Relaxed structures from a DFT study of an O vacancy holding one H in amorphous In-Ga-Zn oxide (In:Ga:Zn = 3:1:2)

They can include metastable forms and reference structures, such as a clean host or a free molecule. Learned potentials proposed many of the starting structures, and made any amorphous part.

A periodic cell (Ga12HIn36O95Zn24, charge +1), relaxed in HSE06:
168
Lattice="13.0138 0 0 0 13.0138 0 0 0 13.0138" pbc="T T T"
O 12.208 2.836 0.029
O 2.153 0.754 0.069
O 3.359 3.172 0.336
In 8.609 4.329 0.314
In 5.345 4.232 0.409
O 10.782 0.155 0.524
O 4.664 9.673 0.508
O 7.601 12.967 0.522
O 1.966 8.166 0.587
O 4.655 12.913 0.581
Zn 10.074 8.957 0.651
In 1.404 10.101 0.922
Zn 11.724 11.54 1.046
O 6.973 3.094 1.238
In 1.091 6.447 1.302
O 9.64 10.783 1.343
Ga 9.214 12.641 1.332
O 12.436 5.15 1.39
Zn 10.778 6.145 1.517
O 7.431 8.332 1.718
Zn 2.85 12.995 1.687
Ga 12.391 3.349 1.795
O 4.684 7.195 1.79
Zn 6.141 12.717 1.881
O 9.109 5.247 2.182
In 5.48 9.054 2.243
O 12.601 10.274 2.235
In 2.738 3.312 2.286
O 10.328 7.862 2.321
O 2.56 11.178 2.282
Zn 8.261 10.057 2.442
O 2.369 5.331 2.502
O 0.817 2.578 2.576
O 4.809 4.298 2.562
O 10.892 2.777 2.682
O 6.499 10.947 2.689
O 3.228 1.351 3.018
O 9.385 0.092 3.118
In 11.509 0.847 3.196
Ga 4.702 6.075 3.227
O 0.397 7.147 3.155
In 8.328 7.133 3.213
In 6.274 3.017 3.276
O 6.208 0.866 3.441
In 12.05 8.61 3.479
In 9.732 4.061 3.886
Zn 12.909 11.508 3.893
Zn 1.325 1.356 4.047
O 6.386 6.432 3.998
O 4.586 9.358 4.103
O 8.144 9.165 4.195
O 8.021 3.003 4.261
In 2.837 10.687 4.302
H 10.38 11.946 4.319
In 1.612 6.032 4.408
O 0.704 9.74 4.535
In 8.126 0.871 4.636
In 4.42 0.818 4.713
O 3.656 6.521 4.692
O 1.528 12.337 4.73
O 8.957 5.918 4.794
In 6.336 10.601 4.792
O 11.443 4.701 4.989
O 10.953 11.516 4.987
O 12.589 1.504 5.105
O 4.963 2.807 5.135
O 1.465 4.147 5.193
O 10.939 8.329 5.237
O 4.555 11.824 5.296
In 9.554 9.956 5.516
O 8.021 11.632 5.495
O 2.564 1.545 5.676
Zn 7.167 5.807 5.652
O 9.759 1.586 5.754
Zn 3.155 3.448 5.792
In 4.359 8.106 5.855
In 12.677 3.382 6.04
In 10.548 6.307 6.025
O 1.13 7.229 6.159
Ga 1.01 9.079 6.191
O 6.848 0.946 6.338
O 2.845 9.652 6.269
Ga 1.644 0.144 6.45
O 6.025 9.412 6.542
In 11.21 0.372 6.559
O 6.6 4.509 6.962
In 5.925 2.6 7.083
O 0.029 12.674 7.204
Zn 9.631 2.71 7.345
O 7.689 6.837 7.273
O 9.864 4.684 7.388
O 9.166 9.35 7.439
In 4.255 11.12 7.449
In 7.682 12.409 7.44
O 3.662 4.189 7.465
Ga 7.417 8.592 7.538
O 12.866 9.496 7.537
O 11.635 2.191 7.729
Ga 0.434 6.498 7.673
O 11.631 6.867 7.748
O 4.534 7.242 7.71
O 2.886 12.638 7.679
O 0.144 4.653 7.759
O 9.682 12.497 7.824
Zn 5.058 5.437 7.875
Zn 11.047 8.739 8.072
O 5.955 11.915 8.421
O 1.397 2.145 8.55
In 7.987 5.08 8.559
In 0.189 11.22 8.597
O 4.954 1.881 8.746
O 8.222 2.864 8.734
In 2.037 4.168 8.705
Zn 3.02 1.135 8.995
In 11.182 4.98 9.015
O 1.716 6.468 9.019
Zn 3.251 7.708 9
O 3.77 9.845 9.055
Ga 12.707 2.021 9.281
O 7.088 8.99 9.305
O 6.02 4.945 9.607
Zn 10.099 12.274 9.713
Zn 5.472 0.226 9.852
O 9.385 5.698 9.94
O 11.655 11.189 9.877
O 1.671 11.492 9.901
O 10.597 8.659 9.959
Zn 4.98 3.28 10.136
O 11.986 3.455 10.247
O 10.117 1.1 10.28
Ga 8.524 1.994 10.313
O 3.075 3.702 10.379
In 5.376 9.391 10.36
In 8.746 9.41 10.392
O 0.825 8.916 10.502
O 12.14 6.15 10.553
Ga 2.404 9.907 10.558
O 7.16 0.786 10.719
O 12.865 0.829 10.708
O 3.656 0.548 10.782
Zn 0.878 7.022 10.823
O 3.409 8.291 10.898
O 8.932 11.306 10.947
Zn 5.867 6.035 11.123
In 10.34 6.991 11.306
In 12.104 9.753 11.255
O 5.672 11.225 11.338
In 1.358 12.656 11.575
O 5.892 7.878 11.703
Zn 7.414 12.109 11.696
In 11.232 1.436 11.942
O 5.39 2.553 11.978
Zn 2.703 4.541 12.011
In 12.282 4.635 12.043
O 8.775 2.682 12.056
O 8.854 8.281 12.172
O 2.689 10.875 12.207
O 1.161 5.658 12.286
O 4.264 5.683 12.332
Ga 3.784 1.502 12.398
O 11.586 8.338 12.643
Zn 7.081 1.752 12.7
O 10.346 5.411 12.712
O 0.039 11.173 12.652
Ga 4.431 11.29 12.71
O 7.008 5.525 12.761
In 3.941 7.723 12.872
Zn 7.286 7.488 12.998

A periodic cell (Ga12HIn36O95Zn24, charge +1), relaxed in r2SCAN:
168
Lattice="13.0138 0 0 0 13.0138 0 0 0 13.0138" pbc="T T T"
O 12.21 2.796 0.038
O 2.134 0.772 0.088
O 10.698 0.088 0.278
O 3.362 3.174 0.34
In 8.611 4.322 0.284
In 5.345 4.248 0.395
O 1.957 8.109 0.512
O 4.542 9.68 0.538
O 7.552 12.948 0.465
O 4.632 12.915 0.57
Zn 10.098 9.024 0.657
In 1.515 10.075 0.782
O 6.981 3.088 1.212
Zn 12.004 11.939 1.198
Ga 9.211 12.606 1.221
In 1.075 6.419 1.303
O 12.431 5.096 1.43
O 9.612 10.77 1.359
Zn 10.776 6.115 1.528
O 7.418 8.353 1.708
Zn 2.811 12.993 1.703
Ga 12.372 3.262 1.828
O 4.671 7.163 1.752
Zn 6.135 12.736 1.866
O 9.087 5.242 2.157
In 5.459 9.036 2.227
O 12.661 10.132 2.156
In 2.743 3.285 2.309
O 10.324 7.846 2.316
O 2.446 11.19 2.296
Zn 8.238 10.108 2.444
O 4.811 4.315 2.546
O 2.376 5.324 2.517
O 0.83 2.546 2.611
O 10.886 2.709 2.732
O 6.452 10.955 2.662
H 0.184 10.53 2.862
O 9.256 0.204 2.966
O 3.234 1.311 3.05
Ga 4.649 6.08 3.222
O 0.418 7.185 3.155
In 8.324 7.182 3.209
In 11.367 0.662 3.263
In 6.27 3.029 3.262
O 6.177 0.877 3.42
In 11.975 8.537 3.547
In 9.718 4.039 3.868
O 6.303 6.583 4.04
Zn 1.312 1.293 4.062
O 4.554 9.359 4.083
O 8.171 9.238 4.206
O 7.976 3.031 4.314
In 2.843 10.728 4.308
In 1.566 6.006 4.414
In 8.086 0.853 4.598
O 0.621 9.761 4.604
O 8.898 5.893 4.739
O 3.618 6.485 4.713
In 4.462 0.848 4.785
In 6.344 10.597 4.769
O 1.592 12.361 4.918
O 12.528 1.422 5.047
O 11.387 4.75 5.02
O 4.964 2.885 5.135
Zn 12.89 11.513 5.14
O 1.42 4.136 5.227
O 11.024 11.698 5.19
O 10.865 8.37 5.296
O 4.559 11.815 5.309
In 9.606 10.169 5.487
O 7.989 11.719 5.47
Zn 7.131 5.845 5.619
O 2.572 1.626 5.672
O 9.689 1.622 5.736
Zn 3.169 3.514 5.751
In 4.42 8.077 5.816
In 12.602 3.353 5.982
In 10.377 6.34 6.094
O 1.1 7.186 6.176
Ga 1.056 9.019 6.23
O 6.688 0.931 6.284
O 2.854 9.626 6.256
O 6.071 9.385 6.51
Ga 1.688 0.345 6.639
In 11.089 0.356 6.588
O 6.562 4.616 6.963
In 5.967 2.659 7.11
O 0.029 12.607 7.125
O 7.956 6.877 7.17
Zn 9.553 2.72 7.307
O 9.824 4.654 7.42
O 9.187 9.489 7.434
In 4.215 11.134 7.428
In 7.593 12.442 7.44
O 3.632 4.194 7.472
Ga 7.507 8.613 7.473
O 12.856 9.502 7.518
O 11.604 2.182 7.684
Ga 0.368 6.478 7.689
O 4.572 7.268 7.717
O 2.981 12.749 7.75
O 0.085 4.627 7.771
O 11.573 6.871 7.773
Zn 4.995 5.447 7.897
O 9.575 12.546 7.868
Zn 11.015 8.766 8.035
O 1.367 2.05 8.402
O 5.919 11.855 8.462
O 8.082 2.85 8.648
In 7.97 5.124 8.555
In 0.133 11.218 8.623
In 1.977 4.142 8.673
O 4.976 1.909 8.774
In 11.162 4.962 9.037
O 1.681 6.466 9.02
Zn 3.228 7.675 8.967
O 3.736 9.833 9.01
Zn 3.056 1.24 9.07
Ga 12.681 1.997 9.226
O 7.098 8.865 9.264
O 5.997 4.958 9.603
Zn 10.03 12.301 9.735
Zn 5.437 0.203 9.848
O 11.607 11.245 9.913
O 1.672 11.51 9.856
O 9.361 5.688 9.974
O 10.625 8.674 9.951
O 10.097 1.172 10.14
Ga 8.461 1.992 10.238
Zn 4.977 3.298 10.158
O 11.994 3.419 10.25
O 3.004 3.577 10.35
In 5.377 9.37 10.282
In 8.742 9.396 10.354
O 0.788 8.956 10.542
Ga 2.397 9.909 10.497
O 12.856 0.822 10.647
O 12.152 6.134 10.561
O 7.14 0.757 10.67
O 3.641 0.535 10.812
Zn 0.865 7.055 10.846
O 3.388 8.272 10.852
O 8.907 11.292 10.944
Zn 5.891 6.069 11.104
In 10.364 7.009 11.319
In 12.064 9.828 11.321
O 5.664 11.195 11.308
In 1.381 12.698 11.539
O 5.886 7.905 11.712
Zn 7.386 12.089 11.678
In 11.18 1.498 11.849
O 5.394 2.548 11.967
O 8.761 2.679 11.986
Zn 2.688 4.493 11.974
In 12.301 4.613 12.069
O 2.708 10.894 12.133
O 4.253 5.649 12.246
O 8.868 8.296 12.172
O 1.175 5.642 12.278
Ga 3.795 1.489 12.437
Zn 7.084 1.738 12.683
O 10.365 5.403 12.71
O 7.009 5.546 12.738
O 11.604 8.346 12.673
O 0.075 11.256 12.705
Ga 4.445 11.288 12.689
In 3.937 7.689 12.827
Zn 7.309 7.499 12.992

A periodic cell (Ga12HIn36O95Zn24, charge +1), relaxed in HSE06:
168
Lattice="13.0138 0 0 0 13.0138 0 0 0 13.0138" pbc="T T T"
O 12.175 2.823 0.03
O 2.151 0.756 0.06
O 10.72 0.066 0.306
O 3.362 3.164 0.336
In 8.596 4.338 0.294
In 5.335 4.236 0.402
O 1.961 8.096 0.523
O 4.534 9.674 0.549
O 7.57 12.956 0.476
O 4.638 12.901 0.571
Zn 10.083 9.032 0.658
In 1.537 10.062 0.77
O 6.962 3.1 1.221
Zn 12.056 11.944 1.242
Ga 9.224 12.598 1.237
In 1.075 6.406 1.306
O 12.418 5.109 1.418
O 9.579 10.764 1.378
Zn 10.76 6.117 1.515
O 7.398 8.338 1.731
Zn 2.821 12.976 1.681
Ga 12.362 3.283 1.817
O 4.661 7.174 1.768
Zn 6.151 12.73 1.867
O 9.086 5.238 2.166
In 5.445 9.038 2.236
O 12.691 10.087 2.151
In 2.729 3.28 2.285
O 10.317 7.844 2.312
O 2.453 11.169 2.291
O 2.355 5.301 2.508
Zn 8.211 10.092 2.458
O 0.821 2.551 2.576
O 4.804 4.306 2.554
O 10.889 2.724 2.733
O 6.433 10.947 2.681
H 0.228 10.444 2.864
O 9.263 0.22 2.975
O 3.207 1.311 3.029
Ga 4.685 6.076 3.224
O 0.42 7.155 3.16
In 8.324 7.175 3.224
In 11.366 0.691 3.253
In 6.265 3.021 3.258
O 6.172 0.88 3.423
In 11.98 8.507 3.524
In 9.71 4.038 3.862
Zn 1.286 1.31 4.043
O 6.343 6.52 4.022
O 4.554 9.363 4.093
O 8.163 9.224 4.218
O 7.978 3.027 4.286
In 2.844 10.719 4.302
In 1.596 5.999 4.408
In 8.099 0.864 4.602
O 0.609 9.749 4.591
In 4.428 0.839 4.732
O 3.632 6.511 4.689
O 8.928 5.909 4.759
In 6.334 10.601 4.782
O 1.576 12.333 4.882
O 12.523 1.426 5.045
O 11.392 4.705 5.007
O 4.943 2.844 5.13
Zn 12.857 11.502 5.078
O 1.414 4.13 5.206
O 11.001 11.665 5.241
O 10.879 8.346 5.264
O 4.545 11.827 5.301
In 9.597 10.137 5.483
O 7.979 11.703 5.474
Zn 7.152 5.834 5.637
O 2.55 1.593 5.657
O 9.696 1.618 5.75
Zn 3.141 3.479 5.778
In 4.382 8.097 5.829
In 12.616 3.341 5.991
In 10.463 6.311 6.051
O 1.11 7.189 6.164
Ga 1.04 9.021 6.218
O 2.836 9.637 6.245
O 6.76 0.954 6.297
O 6.037 9.405 6.52
Ga 1.692 0.268 6.578
In 11.088 0.349 6.59
O 6.571 4.567 6.96
In 5.942 2.641 7.071
O 0.031 12.603 7.117
O 7.801 6.866 7.228
Zn 9.578 2.734 7.321
O 9.838 4.685 7.41
O 9.175 9.437 7.4
In 4.236 11.141 7.437
In 7.617 12.448 7.429
O 3.611 4.224 7.461
Ga 7.469 8.62 7.49
O 12.863 9.502 7.524
O 11.622 2.17 7.686
Ga 0.387 6.474 7.674
O 11.594 6.872 7.749
O 4.531 7.256 7.698
O 2.963 12.724 7.731
O 0.1 4.633 7.755
Zn 5.019 5.444 7.878
O 9.582 12.555 7.888
Zn 11.005 8.751 8.041
O 5.927 11.907 8.432
O 1.376 2.1 8.452
In 7.971 5.118 8.557
In 0.132 11.221 8.61
O 4.968 1.933 8.744
O 8.155 2.885 8.698
In 1.984 4.16 8.684
Zn 3.046 1.227 9.041
In 11.158 4.994 9.03
O 1.671 6.473 9.023
Zn 3.228 7.672 8.979
O 3.754 9.846 9.018
Ga 12.69 2.029 9.241
O 7.094 8.948 9.273
O 6.001 4.974 9.6
Zn 5.464 0.256 9.823
Zn 10.041 12.303 9.753
O 9.367 5.729 9.947
O 11.641 11.265 9.932
O 1.656 11.502 9.858
O 10.607 8.699 9.951
Zn 4.972 3.312 10.146
O 10.115 1.166 10.211
O 11.999 3.462 10.228
Ga 8.495 2.012 10.275
In 5.372 9.369 10.305
O 3.021 3.639 10.351
In 8.734 9.405 10.379
Ga 2.404 9.913 10.494
O 12.129 6.154 10.565
O 0.8 8.959 10.566
O 7.157 0.777 10.675
O 12.885 0.853 10.666
O 3.662 0.551 10.786
Zn 0.849 7.051 10.845
O 3.403 8.284 10.856
O 8.911 11.293 10.953
Zn 5.885 6.053 11.125
In 10.351 7.027 11.312
In 12.08 9.839 11.318
O 5.686 11.169 11.334
In 1.382 12.683 11.534
O 5.879 7.899 11.713
Zn 7.392 12.107 11.676
In 11.229 1.447 11.884
O 5.387 2.553 11.967
O 8.73 2.713 12.01
Zn 2.683 4.506 11.989
In 12.269 4.626 12.055
O 2.723 10.889 12.125
O 8.852 8.293 12.171
O 1.148 5.633 12.283
O 4.252 5.654 12.283
Ga 3.798 1.488 12.413
O 11.577 8.378 12.65
Zn 7.085 1.75 12.691
O 10.341 5.421 12.699
O 0.102 11.255 12.722
Ga 4.455 11.278 12.691
O 6.995 5.544 12.76
In 3.94 7.69 12.836
Zn 7.294 7.505 13.003

A periodic cell (Ga12HIn36O95Zn24, charge +1), relaxed in r2SCAN:
168
Lattice="13.0138 0 0 0 13.0138 0 0 0 13.0138" pbc="T T T"
O 2.14 0.736 0.1
O 12.168 2.822 0.059
In 8.572 4.429 0.209
O 3.336 3.186 0.323
In 5.316 4.287 0.393
O 4.712 9.632 0.434
O 7.623 0.038 0.545
O 10.886 0.085 0.61
O 1.954 8.163 0.585
Zn 10.004 8.93 0.604
O 4.66 12.908 0.571
In 1.396 10.107 0.916
Zn 11.685 11.379 0.948
O 6.956 3.174 1.231
O 9.553 10.789 1.234
In 1.015 6.462 1.288
Ga 9.248 12.66 1.329
O 12.402 5.068 1.471
Zn 10.782 6.122 1.517
O 7.392 8.35 1.621
O 4.672 7.157 1.715
Zn 2.864 12.995 1.71
Ga 12.341 3.234 1.856
Zn 6.133 12.725 1.875
O 12.618 10.164 2.026
O 9.056 5.247 2.116
In 5.446 9.034 2.219
In 2.698 3.314 2.285
O 10.257 7.828 2.251
O 2.638 11.171 2.253
Zn 8.245 10.063 2.408
O 4.763 4.299 2.549
O 2.338 5.354 2.47
O 0.811 2.49 2.575
O 6.466 10.956 2.647
O 10.849 2.681 2.781
O 3.239 1.341 3.042
O 9.248 0.141 3.099
O 0.326 7.234 3.131
In 8.284 7.157 3.148
Ga 4.646 6.078 3.191
In 6.263 3.04 3.267
O 6.157 0.868 3.436
In 11.95 8.738 3.435
H 10.568 10.21 3.62
In 9.66 4.1 3.817
In 10.952 0.955 3.979
Zn 1.373 1.304 4.048
O 6.329 6.477 3.99
O 4.538 9.333 4.08
O 8.04 9.173 4.165
O 8.007 2.951 4.301
In 1.547 6.072 4.341
In 2.815 10.725 4.29
O 0.731 9.803 4.569
In 7.95 0.802 4.697
O 8.923 5.913 4.73
O 3.619 6.486 4.682
In 4.417 0.818 4.785
In 6.327 10.562 4.756
O 11.418 4.664 4.935
O 1.598 12.405 4.907
O 12.657 1.48 5.07
O 4.976 2.856 5.105
O 1.477 4.178 5.138
Zn 12.911 11.497 5.095
In 9.685 10.129 5.234
O 11.105 12.015 5.201
O 10.988 8.252 5.295
O 4.553 11.791 5.304
O 7.973 11.698 5.488
Zn 7.159 5.845 5.622
O 9.76 1.488 5.739
O 2.585 1.651 5.697
Zn 3.195 3.553 5.681
In 4.394 8.064 5.823
In 12.694 3.38 5.962
In 10.536 6.3 5.987
O 1.175 7.182 6.157
Ga 1.053 9.004 6.179
O 2.866 9.619 6.314
O 6.644 0.895 6.39
O 6.043 9.386 6.524
Ga 1.683 0.365 6.661
In 11.078 0.233 6.934
O 6.637 4.531 6.935
In 5.828 2.649 7.121
O 7.846 6.863 7.205
O 9.243 9.512 7.195
O 0.079 12.586 7.219
Zn 9.631 2.731 7.278
O 12.781 9.575 7.339
O 9.904 4.662 7.351
Ga 7.578 8.644 7.375
In 4.16 11.051 7.45
O 3.774 4.057 7.451
In 7.511 12.329 7.478
O 11.622 2.129 7.741
O 0.168 4.566 7.689
Ga 0.458 6.427 7.654
O 11.673 6.822 7.749
O 4.562 7.204 7.695
O 3.038 12.744 7.701
Zn 5.083 5.419 7.853
Zn 11.018 8.728 7.851
O 9.436 12.609 8.056
O 1.422 2.008 8.393
In 8.029 5.078 8.525
In 2.07 4.093 8.643
In 0.244 11.08 8.64
O 5.871 11.697 8.562
O 8.255 2.848 8.683
O 5.02 1.831 8.845
In 11.242 4.974 8.997
O 1.767 6.322 8.958
Zn 3.1 1.168 9.08
Zn 3.346 7.571 9.059
O 3.791 9.704 9.135
O 7.27 9.043 9.165
Ga 12.756 1.993 9.264
O 6.03 4.913 9.577
O 10.637 8.648 9.804
O 11.616 11.265 9.811
O 1.815 11.475 9.813
Zn 5.484 0.161 9.947
O 9.427 5.638 9.933
Zn 10.042 12.323 9.87
Zn 5.019 3.271 10.181
O 12.151 3.475 10.203
O 0.696 9.012 10.198
In 5.594 9.632 10.154
Ga 8.551 2.004 10.287
O 10.191 1.158 10.368
O 3.05 3.562 10.355
In 8.854 9.462 10.351
O 12.214 6.168 10.541
Ga 2.376 9.809 10.524
O 7.237 0.724 10.65
O 12.979 0.81 10.679
O 3.636 0.5 10.847
Zn 0.986 7.072 10.774
O 2.939 7.985 10.907
Zn 5.822 6.086 11.025
In 10.384 7.004 11.239
In 12.063 9.79 11.193
O 9.032 11.288 11.153
O 5.728 11.332 11.357
O 5.76 7.975 11.48
In 1.488 12.613 11.525
Zn 7.486 12.149 11.782
Zn 2.669 4.513 11.95
In 11.404 1.295 11.998
O 5.387 2.525 11.992
O 8.637 2.775 11.984
In 12.304 4.621 12.046
O 8.821 8.258 12.083
O 4.242 5.668 12.224
O 2.723 10.79 12.161
O 1.161 5.637 12.307
Ga 3.779 1.5 12.448
O 0.069 11.195 12.53
O 11.538 8.371 12.573
Zn 7.078 1.798 12.725
O 10.378 5.439 12.682
O 6.949 5.626 12.679
Ga 4.444 11.271 12.709
In 3.884 7.72 12.79
Zn 7.174 7.603 12.859

A periodic cell (Ga12HIn36O95Zn24, charge +1), relaxed in HSE06:
168
Lattice="13.0138 0 0 0 13.0138 0 0 0 13.0138" pbc="T T T"
O 12.139 2.835 0.04
O 2.151 0.726 0.072
In 8.564 4.403 0.242
O 3.331 3.176 0.33
In 5.31 4.252 0.408
O 7.612 0.007 0.506
O 4.707 9.643 0.453
O 10.866 0.106 0.597
O 1.922 8.192 0.644
Zn 9.946 8.919 0.606
O 4.663 12.901 0.569
In 1.397 10.136 0.982
Zn 11.657 11.394 0.997
O 6.938 3.151 1.241
In 1.013 6.453 1.299
O 9.59 10.797 1.27
Ga 9.23 12.678 1.304
O 12.393 5.085 1.434
Zn 10.764 6.123 1.508
O 7.42 8.344 1.634
Zn 2.886 13.006 1.693
Ga 12.336 3.26 1.826
O 4.674 7.197 1.756
Zn 6.152 12.722 1.867
O 9.055 5.251 2.135
In 5.477 9.054 2.221
In 2.688 3.333 2.273
O 10.266 7.84 2.269
O 12.655 10.42 2.323
O 2.651 11.181 2.273
Zn 8.261 10.062 2.441
O 0.804 2.51 2.528
O 2.328 5.36 2.48
O 4.757 4.296 2.566
O 6.49 10.953 2.662
O 10.843 2.731 2.751
O 9.214 0.214 3.045
O 3.215 1.37 3.023
O 0.295 7.177 3.137
Ga 4.663 6.083 3.201
In 8.265 7.129 3.163
In 6.249 3.03 3.272
O 6.154 0.868 3.436
In 11.933 8.65 3.463
H 10.546 10.198 3.721
In 9.653 4.104 3.838
In 10.965 1.009 3.898
Zn 1.34 1.373 4.043
O 6.354 6.406 3.98
O 4.582 9.333 4.091
O 8.007 9.124 4.173
Zn 12.897 11.367 4.22
O 7.993 2.97 4.284
In 2.863 10.682 4.298
In 1.574 6.078 4.367
O 0.842 9.67 4.525
In 4.384 0.808 4.719
In 7.984 0.817 4.67
O 3.627 6.533 4.668
O 8.935 5.922 4.752
In 6.328 10.57 4.77
O 1.54 12.34 4.755
O 11.298 12.143 4.918
O 11.406 4.65 4.954
O 12.655 1.558 5.066
O 4.963 2.795 5.134
O 1.484 4.168 5.125
O 10.987 8.208 5.304
In 9.627 10.01 5.261
O 4.558 11.808 5.28
O 8.005 11.658 5.463
Zn 7.169 5.815 5.639
O 9.799 1.506 5.682
O 2.562 1.556 5.693
Zn 3.157 3.472 5.757
In 4.376 8.077 5.849
In 12.706 3.408 5.998
In 10.551 6.263 6.006
O 1.176 7.2 6.17
Ga 1.066 9.037 6.201
O 2.895 9.636 6.331
O 6.819 0.924 6.415
Ga 1.675 0.143 6.485
O 6.021 9.405 6.541
In 11.225 0.254 6.732
O 6.628 4.5 6.949
In 5.879 2.609 7.093
O 7.748 6.847 7.245
O 9.216 9.447 7.217
Zn 9.677 2.692 7.31
O 0.115 12.709 7.349
O 9.895 4.659 7.367
Ga 7.521 8.624 7.423
O 12.834 9.543 7.422
O 3.715 4.12 7.459
In 4.239 11.041 7.469
In 7.642 12.331 7.452
O 11.635 2.136 7.725
O 0.166 4.603 7.707
Ga 0.451 6.453 7.661
O 4.543 7.204 7.702
O 2.974 12.638 7.66
O 11.661 6.824 7.757
Zn 5.082 5.411 7.862
Zn 11.035 8.72 7.902
O 9.613 12.543 7.91
O 1.433 2.131 8.532
In 8.019 5.06 8.536
O 5.942 11.797 8.478
In 0.23 11.131 8.636
O 8.284 2.85 8.706
In 2.067 4.146 8.696
O 4.973 1.85 8.774
Zn 3.046 1.12 8.991
In 11.221 4.981 9.007
O 1.736 6.373 8.987
Zn 3.32 7.597 9.059
O 7.227 9.066 9.199
O 3.814 9.739 9.16
Ga 12.748 2.004 9.269
O 6.036 4.92 9.589
O 10.627 8.656 9.843
Zn 10.098 12.315 9.775
Zn 5.481 0.198 9.873
O 9.414 5.673 9.917
O 11.666 11.246 9.885
O 1.765 11.447 9.867
Zn 4.993 3.264 10.147
O 12.075 3.468 10.212
In 5.553 9.535 10.248
Ga 8.547 2.011 10.308
O 0.721 8.966 10.318
In 8.837 9.456 10.349
O 10.151 1.123 10.381
O 3.091 3.695 10.385
O 12.179 6.162 10.56
Ga 2.378 9.812 10.569
O 7.192 0.774 10.662
O 12.949 0.813 10.702
O 3.634 0.526 10.794
Zn 0.969 7.057 10.802
O 3.03 8.03 10.937
O 8.986 11.315 11.027
Zn 5.799 6.038 11.076
In 10.363 7.004 11.249
In 12.081 9.764 11.228
O 5.707 11.289 11.343
O 5.774 7.928 11.544
In 1.448 12.61 11.539
Zn 7.456 12.154 11.714
In 11.368 1.314 11.987
O 5.368 2.538 11.986
O 8.648 2.767 12.011
Zn 2.675 4.55 12.002
In 12.273 4.627 12.041
O 8.806 8.261 12.077
O 2.708 10.81 12.196
O 1.136 5.654 12.317
O 4.242 5.689 12.322
Ga 3.765 1.507 12.4
O 11.513 8.39 12.619
O 0.054 11.14 12.639
Zn 7.06 1.79 12.706
O 10.341 5.442 12.684
O 6.95 5.588 12.715
Ga 4.439 11.275 12.703
In 3.873 7.734 12.846
Zn 7.188 7.556 12.888
